Relaxed point defects in Pb3Ge2O10 (C2/m)

Each is one defect in a periodic cell, named by the atoms that it adds and removes. Nearby atoms may have rearranged, and its site needn't be the most stable one. Unless it was free, the lattice is the bulk crystal's, which may come from another functional.

One interstitial Cu atom (CuGe8O40Pb12, net moment 1 μB), relaxed in r2SCAN with the lattice free:
61
Lattice="-2.5025 7.6978 -4.8502 -2.5025 -7.6977 -4.8503 -4.9859 0 9.6023" pbc="T T T"
O -6.755 -0.021 -6.29
O -4.262 -1.825 -5.958
O -4.262 1.783 -5.958
O -4.068 -4.425 -5.857
O -4.068 4.384 -5.857
Pb -4.99 -0.021 -5.18
Ge -2.51 -4.592 -4.812
Ge -5.01 -3.133 -4.814
Ge -5.01 3.092 -4.814
Ge -2.51 4.55 -4.811
Pb -2.533 7.677 -4.812
O -3.444 -3.285 -3.778
O -5.743 -1.676 -3.803
O -5.743 1.634 -3.803
O -3.444 3.244 -3.778
O -3.254 -5.967 -3.749
O -3.254 5.925 -3.749
O -3.43 -0.021 -3.463
Cu -5.007 -0.021 -2.456
Pb -2.414 -1.856 -2.4
Pb -2.414 1.814 -2.4
O -6.583 -0.021 -1.448
O -1.659 -0.021 -1.416
O -4.053 -4.437 -1.067
O -6.57 -3.285 -1.133
O -4.27 -1.676 -1.108
O -4.27 1.634 -1.108
O -6.57 3.244 -1.133
O -4.053 4.395 -1.067
Ge -5.004 -3.134 -0.097
Ge -5.004 3.092 -0.097
Pb -5.023 -0.021 0.269
O -5.945 -4.425 0.945
O -5.945 4.384 0.945
O -3.457 -3.302 1.006
O -5.751 -1.825 1.047
O -5.751 1.783 1.047
O -3.457 3.261 1.006
O -8.33 -0.021 1.326
O -3.258 -0.021 1.379
Pb -5.097 -5.884 2.339
Pb -7.5 -1.84 2.345
Pb -7.5 1.798 2.345
Pb -5.097 5.842 2.339
Pb -2.504 -1.858 2.395
Pb -2.504 1.817 2.395
O -6.669 -0.021 3.365
O -6.774 -5.979 3.727
O -6.567 -3.316 3.717
O -4.257 -1.773 3.688
O -4.257 1.731 3.688
O -6.567 3.274 3.717
O -6.774 5.937 3.727
Ge -5.001 -3.148 4.75
Pb -4.977 -0.021 4.751
Ge -5.001 3.106 4.75
O -5.929 -4.424 5.824
O -5.722 -1.76 5.814
O -5.722 1.719 5.814
O -5.929 4.382 5.824
O -3.349 -0.021 6.206
